Relaxed structures: bilayer Hf5P2Te4

The layers stand free in vacuum.

The bilayer (10 Hf, 4 P and 8 Te atoms), relaxed in r2SCAN+rVV10:
22
Lattice="3.7746 0 0 -1.8873 3.2689 0 0 0 51.84" pbc="T T F"
Te 0 0 7.229
Hf 1.887 1.09 9.103
P 0 2.179 10.494
Hf 0 0 11.83
Te 1.887 1.09 13.839
Hf 0 0 15.729
Te 0 2.179 17.62
Hf 0 0 19.63
P 1.887 1.09 20.965
Hf 0 2.179 22.358
Te 0 0 24.229
Te 1.887 1.09 27.611
Hf 0 2.179 29.482
P 0 0 30.875
Hf 1.887 1.09 32.21
Te 0 2.179 34.22
Hf 1.887 1.09 36.111
Te 0 0 38.001
Hf 1.887 1.09 40.01
P 0 2.179 41.346
Hf 0 0 42.737
Te 1.887 1.09 44.611

One layer alone (5 Hf, 2 P and 4 Te atoms), relaxed in r2SCAN+rVV10:
11
Lattice="3.7746 0 0 -1.8873 3.2689 0 0 0 51.84" pbc="T T F"
Te 1.887 1.09 27.61
Hf 0 2.179 29.484
P 0 0 30.875
Hf 1.887 1.09 32.211
Te 0 2.179 34.22
Hf 1.887 1.09 36.11
Te 0 0 38.001
Hf 1.887 1.09 40.01
P 0 2.179 41.345
Hf 0 0 42.736
Te 1.887 1.09 44.61
